Relaxed crystal structures

Ca6NiCd2 (Immm), relaxed in r2SCAN:
{"group": "Immm", "cell": {"a": 9.981, "b": 10.309, "c": 10.958}, "sites": [["Ca", "8n", 0.2947, 0.1756, 0], ["Ca", "8m", 0.3095, 0, 0.3128], ["Ca", "8l", 0, 0.1919, 0.2499], ["Ni", "4j", 0.5, 0, 0.1055], ["Cd", "4g", 0, 0.339, 0], ["Cd", "2c", 0.5, 0.5, 0], ["Cd", "2a", 0, 0, 0]]}

Ca13Ni6 (Im-3), relaxed in r2SCAN:
{"group": "Im-3", "cell": {"a": 10.379}, "sites": [["Ca", "2a", 0, 0, 0], ["Ca", "24g", 0, 0.1869, 0.3195], ["Ni", "12e", 0.108, 0, 0.5]]}

Ca6NiHg3 (Immm), relaxed in r2SCAN:
{"group": "Immm", "cell": {"a": 11.335, "b": 11.777, "c": 8.623}, "sites": [["Ca", "8n", 0.2455, 0.25, 0], ["Ca", "8l", 0, 0.153, 0.2341], ["Ca", "8m", 0.3268, 0, 0.2313], ["Ni", "4e", 0.106, 0, 0], ["Hg", "4f", 0.3641, 0.5, 0], ["Hg", "4g", 0, 0.3734, 0], ["Hg", "4h", 0, 0.3577, 0.5]]}

Ca5NiZn4 (P-1), relaxed in r2SCAN:
{"group": "P-1", "cell": {"a": 7.31, "b": 8.447, "c": 9.487, "alpha": 97.58, "beta": 68.23, "gamma": 74.24}, "sites": [["Ca", "2i", 0.6809, 0.1273, 0.9113], ["Ca", "2i", 0.0624, 0.3271, 0.3092], ["Ca", "2i", 0.4453, 0.5438, 0.7202], ["Ca", "2i", 0.8721, 0.7429, 0.1054], ["Ca", "2i", 0.2564, 0.9344, 0.5239], ["Ni", "2i", 0.8839, 0.086, 0.1254], ["Zn", "2i", 0.2848, 0.3004, 0.5355], ["Zn", "2i", 0.6841, 0.5053, 0.9351], ["Zn", "2i", 0.0925, 0.6917, 0.3389], ["Zn", "2i", 0.4759, 0.8992, 0.7416]]}

Ca5NiCd4 (P-1), relaxed in r2SCAN:
{"group": "P-1", "cell": {"a": 7.813, "b": 8.422, "c": 9.642, "alpha": 91.5, "beta": 71.14, "gamma": 70.16}, "sites": [["Ca", "2i", 0.6969, 0.1317, 0.8998], ["Ca", "2i", 0.0615, 0.3004, 0.2857], ["Ca", "2i", 0.4177, 0.5499, 0.7303], ["Ca", "2i", 0.8823, 0.7434, 0.1125], ["Ca", "2i", 0.254, 0.9444, 0.5321], ["Ni", "2i", 0.8934, 0.0831, 0.1159], ["Cd", "2i", 0.2766, 0.3368, 0.527], ["Cd", "2i", 0.6839, 0.5319, 0.9353], ["Cd", "2i", 0.1194, 0.6672, 0.366], ["Cd", "2i", 0.4839, 0.9018, 0.7594]]}
